Relaxed surfaces of La7BiO12 (R-3)

Miller indices refer to the conventional cell with roughly a = 10.3 Å, c = 11.9 Å. A slab's termination, or an adsorbate's site, needn't be the most stable one. Unless it was free, the lattice is the bulk crystal's, which may come from another functional.

A (21-34) slab (5 Bi, 35 La and 60 O atoms), relaxed in r2SCAN+rVV10:
100
Lattice="7.138 0 0 0.7133 22.8971 0 0 0 25.7057" pbc="T T F"
O 6.402 12.325 7.745
La 5.025 10.467 8.043
O 4.86 18.259 8.163
La 7.563 14.125 8.289
Bi 7.023 18.74 8.343
O 1.097 6.407 8.388
O 6.461 20.833 8.43
La 3.234 7.224 8.508
O 2.955 9.695 8.5
La 4.135 20.555 8.501
O 4.403 22.852 8.535
O 2.698 14.468 8.643
O 6.559 2.589 8.674
O 3.554 4.943 8.746
O 5.472 8.348 8.709
La 3.026 16.897 8.753
La 6.009 0.34 8.876
O 0.573 16.454 8.901
La 1.214 4.143 8.974
O 2.19 19.137 9.117
La 4.825 3.649 10.068
La 7.077 7.445 10.103
O 4.687 11.4 10.214
O 6.273 14.173 10.261
O 6.814 5.02 10.518
La 3.856 13.695 10.505
O 6.714 18.815 10.506
O 1.206 22.523 10.498
La 2.76 0.545 10.612
O 2.448 2.885 10.59
O 4.043 16.21 10.644
O 2.454 7.66 10.663
Bi 6.887 11.836 10.651
La 2.722 10.06 10.825
O 3.85 20.948 10.785
O 5.074 1.209 10.871
La 6.493 16.416 10.995
La 1.526 20.233 11.149
O 7.428 9.731 11.159
O 1.954 12.423 11.288
O 4.2 4.655 12.265
O 5.828 7.359 12.337
La 5.082 19.736 12.354
La 6.706 0.751 12.52
La 3.407 6.914 12.7
O 6.446 12.111 12.729
O 0.933 15.755 12.666
O 3.726 9.39 12.834
O 2.787 18.96 12.761
O 1.985 0.89 12.872
Bi 6.425 5.14 12.853
O 3.638 14.216 12.945
La 3.212 16.588 12.853
La 2.305 3.366 13.006
O 5.491 17.422 13.04
O 7.116 21.066 12.977
La 6.144 9.528 13.186
O 7.021 2.921 13.369
O 1.512 5.624 13.441
La 1.343 13.441 13.352
O 4.471 20.754 14.418
O 5.421 0.548 14.546
La 4.898 12.944 14.556
La 7.069 16.76 14.711
O 0.638 9.071 14.835
La 2.989 0.219 14.881
O 2.575 12.228 14.92
O 3.257 2.62 15.042
O 3.264 7.395 15.116
La 2.951 9.735 15.094
O 2.381 16.967 15.062
Bi 6.676 21.34 15.055
O 6.036 5.26 15.188
O 5.219 10.654 15.208
O 6.848 14.362 15.2
La 2.569 19.482 15.201
O 7.29 19.004 15.445
O 1.738 21.777 15.492
La 5.772 2.835 15.603
La 0.887 6.63 15.638
O 4.235 14.039 16.589
La 4.497 6.136 16.732
La 6.84 9.94 16.83
O 5.852 16.722 16.804
O 0.239 1.932 16.997
O 2.157 5.337 16.959
O 6.29 7.691 17.032
La 3.399 16.28 16.953
O 3.726 18.709 17.063
O 2.756 0.585 17.205
La 2.477 3.055 17.198
O 2.022 10.325 17.171
La 2.29 12.621 17.204
O 4.614 3.872 17.318
O 7.102 12.343 17.275
Bi 6.54 14.437 17.363
La 6 19.051 17.416
O 1.564 14.918 17.543
La 1.399 22.71 17.662
O 7.16 20.852 17.961

A (10-11) slab (4 Bi, 28 La and 48 O atoms), relaxed in r2SCAN+rVV10:
80
Lattice="7.138 0 0 0.7133 14.2582 0 0 0 29.8784" pbc="T T F"
Bi 0.579 0.446 7.513
O 6.851 2.242 7.946
O 2.38 0.734 8.422
La 4.605 1.534 8.642
O 3.179 7.47 8.595
La 5.222 8.371 8.729
O 7.467 9.196 8.807
O 4.688 3.599 9.228
O 5.078 10.731 9.188
O 7.515 13.936 9.261
La 7.256 11.272 9.507
La 6.893 4.262 9.602
O 6.721 6.55 9.854
La 1.78 7.933 10.176
O 3.98 1.315 10.796
La 1.626 0.605 10.869
O 1.352 3.05 10.889
O 4.398 8.553 10.92
O 1.751 10.359 10.952
La 4.027 10.82 11.305
La 3.598 3.761 11.384
O 6.359 11.715 11.734
O 5.957 4.381 11.771
La 5.487 6.836 11.95
O 3.54 13.188 12.036
O 3.26 5.909 12.105
La 5.857 13.997 12.071
O 7.16 0.939 12.493
O 7.467 8.119 12.734
La 0.765 10.491 13.147
La 0.352 3.297 13.219
O 2.776 3.363 13.635
O 3.161 10.573 13.639
O 4.51 0.059 14.27
O 4.936 7.192 14.318
La 2.977 5.733 14.468
La 3.345 12.842 14.534
O 0.587 5.222 14.679
O 0.95 12.359 14.729
Bi 7.113 7.562 14.832
Bi 6.806 0.317 15.047
O 6.545 9.778 15.15
O 6.194 2.657 15.2
La 4.15 9.296 15.345
La 3.805 2.146 15.41
O 1.846 0.687 15.56
O 2.271 7.82 15.609
O 4.006 4.516 16.244
O 4.334 11.564 16.24
La 6.429 4.582 16.659
La 6.73 11.646 16.731
O 7.165 14.019 17.144
O 6.759 6.94 17.386
O 3.521 1.97 17.774
La 1.637 8.14 17.808
O 3.954 8.949 17.843
La 1.295 1.043 17.929
O 0.825 3.498 18.107
O 1.136 10.422 18.144
La 3.183 4.118 18.495
La 3.468 11.318 18.574
O 5.743 11.778 18.926
O 5.429 4.829 18.99
La 5.156 7.274 19.009
O 3.097 13.584 18.958
O 2.801 6.564 19.082
La 5.714 14.204 19.703
O 7.199 1.329 20.024
La 7.027 3.617 20.276
La 7.377 10.865 20.371
O 7.117 8.201 20.617
O 2.093 4.28 20.651
O 2.417 11.406 20.69
O 7.166 12.941 21.071
La 2.273 13.766 21.15
La 2.177 6.345 21.237
O 3.603 0.409 21.283
O 4.402 7.145 21.457
O 7.068 5.637 21.933
Bi 6.203 7.433 22.366

A (21-34) slab (8 Bi, 56 La and 96 O atoms), relaxed in r2SCAN+rVV10 with the first 58 atoms held:
160
Lattice="7.138 0 0 0.7133 22.8971 0 0 0 32.3555" pbc="T T F"
O 2.037 0.847 12.888
O 3.592 14.193 12.92
La 2.315 3.331 13.008
O 6.41 12.048 12.966
O 5.488 17.402 13.068
La 6.123 9.607 13.225
O 7.041 2.913 13.348
La 1.257 13.425 13.39
O 1.523 5.609 13.453
La 4.811 12.976 14.532
O 4.545 20.792 14.47
O 5.452 0.591 14.574
La 7.083 16.794 14.697
La 3.04 0.173 14.915
O 0.58 8.999 14.855
O 3.318 2.657 15.034
O 2.476 12.208 15.003
O 6.796 14.353 14.957
O 3.235 7.418 15.136
La 2.856 9.813 15.069
O 2.393 16.969 15.104
Bi 6.781 21.261 15.069
O 6.053 5.273 15.182
La 2.672 19.453 15.224
O 5.131 10.626 15.284
La 5.766 2.831 15.442
La 0.9 6.649 15.607
O 7.397 19.035 15.565
O 1.88 21.731 15.669
La 4.454 6.2 16.749
O 4.188 14.016 16.686
O 5.809 16.712 16.791
La 6.726 10.018 16.914
O 0.224 2.224 17.071
La 3.396 16.294 17.131
O 2.12 5.432 17.219
O 6.439 7.577 17.173
La 2.499 3.037 17.286
O 2.037 10.193 17.321
Bi 6.425 14.485 17.286
O 3.675 18.778 17.251
O 2.878 0.642 17.353
La 2.315 12.677 17.441
O 6.41 21.394 17.399
O 4.774 3.85 17.501
La 6.123 18.953 17.658
O 7.041 12.259 17.781
La 1.257 22.771 17.823
O 1.523 14.955 17.886
O 3.832 7.24 18.903
O 5.452 9.936 19.008
La 4.811 22.322 18.965
La 6.37 3.243 19.13
La 3.04 9.518 19.348
O 0.58 18.345 19.288
O 6.082 0.801 19.39
O 2.476 21.553 19.436
O 3.318 12.002 19.468
La 5.039 10.387 8.071
O 4.875 18.28 8.132
O 6.807 12.019 8.224
La 0.537 14.136 8.339
Bi 7.045 18.749 8.322
O 1.096 6.39 8.403
O 6.494 20.832 8.386
La 3.231 7.185 8.519
O 2.974 9.61 8.475
La 4.155 20.574 8.467
O 4.442 22.864 8.52
O 2.761 14.499 8.567
O 6.562 2.598 8.655
O 3.552 4.901 8.744
O 5.476 8.313 8.702
La 3.057 16.94 8.756
La 6.048 0.345 8.85
O 0.633 16.43 8.926
La 1.22 4.126 8.986
O 2.198 19.168 9.051
La 4.836 3.635 10.076
La 7.084 7.442 10.125
O 4.542 11.429 10.119
O 6.244 14.212 10.194
O 1.264 22.55 10.445
O 6.814 5.018 10.523
La 3.807 13.725 10.505
O 6.725 18.804 10.476
La 2.805 0.528 10.613
O 2.463 2.866 10.604
O 2.446 7.656 10.675
Bi 6.787 11.869 10.662
O 4.028 16.233 10.661
La 2.651 10.078 10.781
O 3.886 20.941 10.753
O 5.118 1.206 10.859
La 6.496 16.423 10.998
O 7.39 9.732 11.121
O 1.84 12.5 11.136
La 1.544 20.234 11.125
O 4.208 4.665 12.278
La 5.117 19.756 12.327
O 5.815 7.374 12.352
La 6.724 0.689 12.492
O 0.943 15.802 12.649
La 3.409 6.936 12.704
O 7.098 21.075 12.736
Bi 6.428 5.172 12.839
O 3.677 9.45 12.832
O 2.808 18.983 12.783
La 3.211 16.588 12.896
O 1.678 3.4 19.523
Bi 6.065 7.677 19.516
La 2.857 19.159 19.46
O 6.108 14.672 19.62
O 3.26 16.763 19.572
La 1.945 5.913 19.651
O 5.125 19.945 19.706
La 5.769 12.16 19.864
O 6.678 5.475 20.003
La 0.951 15.991 20.028
O 1.147 8.184 20.077
O 3.514 0.349 21.219
O 5.103 3.118 21.234
La 4.524 15.513 21.23
La 6.71 19.324 21.357
O 7.375 11.643 21.496
La 2.703 2.771 21.574
O 2.182 14.806 21.603
Bi 5.706 0.98 21.694
O 2.909 5.194 21.68
La 2.549 12.322 21.743
O 2.04 19.513 21.694
O 5.679 7.831 21.833
O 2.891 9.984 21.751
O 4.804 13.197 21.911
O 6.481 16.943 21.88
La 2.261 22.022 21.851
O 0.813 1.421 22.236
La 5.409 5.408 22.231
O 6.962 21.535 22.161
La 0.519 9.214 22.279
O 3.87 16.579 23.305
La 4.135 8.724 23.37
O 5.435 19.316 23.429
La 6.444 12.505 23.505
O 1.803 7.949 23.611
La 3.011 18.807 23.599
O 7.016 4.537 23.654
O 5.93 10.251 23.701
La 2.123 5.664 23.837
O 1.626 12.883 23.835
O 3.307 21.248 23.789
O 2.381 3.24 23.881
La 1.913 15.172 23.889
O 4.259 6.46 23.953
O 6.712 14.915 23.97
Bi 6.161 16.997 24.033
La 5.531 21.611 24.017
O 5.685 0.83 24.132
O 1.193 17.466 24.224
La 0.315 2.463 24.285
